Relaxed crystal structures

Zr5Sn2N4 (P-3m1), relaxed in r2SCAN:
{"group": "P-3m1", "cell": {"a": 3.256, "c": 18.842}, "sites": [["Zr", "1a", 0, 0, 0], ["N", "2d", "1/3", "2/3", 0.0707], ["Zr", "2d", "2/3", "1/3", 0.1413], ["N", "2c", 0, 0, 0.2101], ["Zr", "2d", "1/3", "2/3", 0.2784], ["Sn", "2d", "2/3", "1/3", 0.4131]]}

CsRbHf4Zr4N10 (Pm), relaxed in r2SCAN:
{"group": "Pm", "cell": {"a": 5.646, "b": 3.262, "c": 15.022, "beta": 97.18}, "sites": [["Cs", "1a", 0.0028, 0, 0.0023], ["Rb", "1b", 0.5029, 0.5, 0.0037], ["N", "1a", 0.7196, 0, 0.1601], ["N", "1b", 0.2211, 0.5, 0.1611], ["Hf", "1a", 0.4091, 0, 0.2262], ["Hf", "1b", 0.9084, 0.5, 0.2266], ["N", "1a", 0.1061, 0, 0.3197], ["N", "1b", 0.607, 0.5, 0.3198], ["Zr", "1a", 0.8047, 0, 0.414], ["Zr", "1b", 0.3046, 0.5, 0.414], ["N", "1a", 0.1691, 0, 0.5076], ["N", "1b", 0.6691, 0.5, 0.5076], ["Zr", "1a", 0.5287, 0, 0.5861], ["Zr", "1b", 0.0286, 0.5, 0.5861], ["N", "1a", 0.8922, 0, 0.6785], ["N", "1b", 0.393, 0.5, 0.6785], ["Hf", "1a", 0.2584, 0, 0.7749], ["Hf", "1b", 0.7575, 0.5, 0.7747], ["N", "1a", 0.6121, 0, 0.8385], ["N", "1b", 0.1127, 0.5, 0.8375]]}

CsRbHf4Zr4N10 (P-3m1), relaxed in r2SCAN:
{"group": "P-3m1", "cell": {"a": 6.494, "c": 20.021}, "sites": [["N", "1b", 0, 0, 0.5], ["N", "3f", 0.5, 0, 0.5], ["Zr", "2d", "2/3", "1/3", 0.5648], ["Zr", "6i", 0.1672, 0.8328, 0.5647], ["N", "2d", "1/3", "2/3", 0.631], ["N", "6i", 0.8337, 0.1663, 0.6313], ["Hf", "2c", 0, 0, 0.7024], ["Hf", "6i", 0.5008, 0.4992, 0.7064], ["N", "2d", "2/3", "1/3", 0.7495], ["N", "6i", 0.1659, 0.8341, 0.7506], ["Cs", "2d", "1/3", "2/3", 0.8734], ["Rb", "2c", 0, 0, 0.8663]]}
